Relaxed crystal structures

AgHg2InTe4 (I-42m), relaxed in HSE06+D3:
{"group": "I-42m", "cell": {"a": 6.429, "c": 12.731}, "sites": [["Ag", "2a", 0, 0, 0], ["Hg", "4d", 0, 0.5, 0.25], ["In", "2b", 0, 0, 0.5], ["Te", "8i", 0.2483, 0.2483, 0.1227]]}
